Relaxed structures from a DFT study of the CsCl-type RhAl(110) / about 10 Å of melt-quenched TaN / CsCl-type RhAl(110) junction

They can include metastable forms and reference structures, such as a clean host or a free molecule. Learned potentials proposed many of the starting structures, and made any amorphous part.

One of the parted halves (30 Al, 31 N, 30 Rh and 31 Ta atoms), relaxed in r2SCAN with the first 24 atoms held:
122
Lattice="8.9357 0 0 2.9786 8.4246 0 0 0 43" pbc="T T F"
Al 1.489 0 6.5
Al 4.468 0 6.5
Al 7.446 0 6.5
Rh 2.979 2.106 6.5
Rh 5.957 2.106 6.5
Rh 8.936 2.106 6.5
Al 1.489 4.212 6.5
Al 4.468 4.212 6.5
Al 7.446 4.212 6.5
Rh 2.979 6.318 6.5
Rh 5.957 6.318 6.5
Rh 8.936 6.318 6.5
Rh 0 0 8.606
Rh 2.979 0 8.606
Rh 5.957 0 8.606
Al 1.489 2.106 8.606
Al 4.468 2.106 8.606
Al 7.446 2.106 8.606
Rh 2.979 4.212 8.606
Rh 5.957 4.212 8.606
Rh 8.936 4.212 8.606
Al 4.468 6.318 8.606
Al 7.446 6.318 8.606
Al 10.425 6.318 8.606
Al 1.49 0.005 10.703
Al 7.447 0 10.7
Rh 2.982 2.112 10.704
Rh 5.962 2.096 10.7
Rh 8.938 2.104 10.704
Al 1.489 4.211 10.702
Al 4.459 4.215 10.694
Al 7.444 4.209 10.694
Rh 2.967 6.325 10.713
Rh 5.953 6.323 10.711
Rh 8.939 6.311 10.712
Al 7.455 8.419 10.698
Rh 2.998 0.007 12.789
Rh 8.932 0.039 12.813
Al 1.514 2.109 12.835
Al 4.492 2.103 12.79
Al 7.446 2.103 12.831
Rh 2.965 4.221 12.816
Rh 5.941 4.198 12.768
Rh 8.93 4.182 12.792
Al 4.42 6.329 12.806
Al 7.458 6.307 12.814
Rh 8.95 8.408 12.812
Al 10.41 6.322 12.866
Rh 5.916 6.299 14.815
Al 1.545 0.01 14.873
Rh 3.108 2.073 14.893
Rh 5.991 2.118 14.921
Al 7.372 4.205 14.893
Al 10.368 4.277 14.939
Rh 2.938 6.345 14.933
Al 7.527 0.037 15.018
Rh 9.005 2.156 15.03
Al 4.438 4.243 14.954
Rh 8.867 6.273 14.952
Al 7.525 8.375 14.966
N 3.533 3.204 16.719
Ta 1.611 2.338 17.197
Ta 6.31 6.964 17.216
Ta 7.365 1.944 17.26
Ta 9.424 7.389 17.337
Ta 4.438 1.369 17.391
Ta 2.618 5.145 17.402
Ta 8.554 4.628 17.45
Ta 3.494 8.046 17.472
N 4.419 6.174 17.839
N 2.555 0.478 17.906
Ta 5.103 4.031 18.031
N 6.776 5.231 18.088
N 6.201 0.704 18.39
N 8.984 1.381 18.395
N 1.425 3.86 18.613
N 11.068 6.977 18.639
N 4.211 2.444 19.194
Ta 9.899 5.616 19.788
Ta 3.886 6.478 19.828
Ta 8.963 2.695 19.863
Ta 2.954 0.436 19.977
N 4.967 4.642 19.983
Ta 6.946 5.328 20.114
Ta 3.069 3.795 20.299
Ta 9.378 8.261 20.282
N 1.84 1.904 20.713
N 7.515 1.544 20.787
Ta 5.664 2.674 20.843
N 4.737 0.682 20.982
N 5.722 7.053 21.045
N 8.442 6.341 21.141
N 10.313 4.4 21.517
N 6.457 4.298 21.993
N 4.083 3.425 22.196
Ta 8.296 0.752 22.507
Ta 8.393 4.571 22.512
Ta 4.847 5.75 22.477
Ta 10.739 6.196 22.486
Ta 7.473 7.669 22.522
N 3.503 7.461 22.682
N 9.609 8.053 22.654
Ta 2.242 2.574 22.756
N 9.068 2.642 22.931
N 3.092 0.791 22.998
Ta 5.671 3.376 23.878
Ta 6.369 0.637 24.51
N 7.278 4.335 24.728
N 10.818 6.348 24.744
Ta 3.536 7.433 24.681
N 7.814 7.6 24.731
N 8.435 0.716 24.814
N 2.134 2.43 24.842
Ta 6.157 6.176 24.79
Ta 3.355 0.808 24.887
Ta 8.657 2.821 24.856
N 4.41 5.021 24.894
Ta 8.908 5.783 24.905
Ta 2.533 4.376 25.091
N 4.986 1.945 25.167
N 5.206 7.76 25.712
N 9.627 4.285 25.999

One of the parted halves (30 Al and 30 Rh atoms), relaxed in r2SCAN with the first 24 atoms held:
60
Lattice="8.9357 0 0 2.9786 8.4246 0 0 0 43" pbc="T T F"
Al 1.895 1.117 34.021
Al 4.874 1.117 34.021
Al 7.853 1.117 34.021
Rh 3.385 3.223 34.021
Rh 6.363 3.223 34.021
Rh 9.342 3.223 34.021
Al 1.895 5.329 34.021
Al 4.874 5.329 34.021
Al 7.853 5.329 34.021
Rh 3.385 7.435 34.021
Rh 6.363 7.435 34.021
Rh 9.342 7.435 34.021
Rh 0.406 1.117 36.127
Rh 3.385 1.117 36.127
Rh 6.363 1.117 36.127
Al 1.895 3.223 36.127
Al 4.874 3.223 36.127
Al 7.853 3.223 36.127
Rh 3.385 5.329 36.127
Rh 6.363 5.329 36.127
Rh 9.342 5.329 36.127
Al 4.874 7.435 36.127
Al 7.853 7.435 36.127
Al 10.831 7.435 36.127
Al 1.895 3.215 27.634
Al 4.874 3.215 27.634
Al 7.852 3.215 27.634
Al 4.874 7.428 27.634
Al 7.852 7.428 27.633
Al 10.831 7.427 27.634
Rh 0.405 1.11 27.803
Rh 3.384 1.109 27.803
Rh 6.363 1.109 27.803
Rh 3.384 5.321 27.803
Rh 6.362 5.321 27.803
Rh 9.342 5.321 27.803
Al 1.895 1.111 29.79
Al 4.874 1.111 29.789
Al 7.853 1.111 29.79
Al 1.895 5.323 29.79
Al 4.874 5.322 29.79
Al 7.852 5.323 29.79
Rh 3.384 3.217 29.855
Rh 6.363 3.216 29.855
Rh 9.342 3.217 29.856
Rh 3.385 7.429 29.855
Rh 6.362 7.429 29.855
Rh 9.342 7.429 29.855
Rh 0.406 1.114 31.927
Rh 3.385 1.113 31.927
Rh 6.363 1.113 31.927
Al 1.895 3.22 31.919
Al 4.874 3.22 31.919
Al 7.853 3.22 31.919
Rh 3.385 5.326 31.927
Rh 6.363 5.325 31.927
Rh 9.342 5.326 31.927
Al 4.874 7.432 31.919
Al 7.853 7.432 31.919
Al 10.831 7.432 31.919
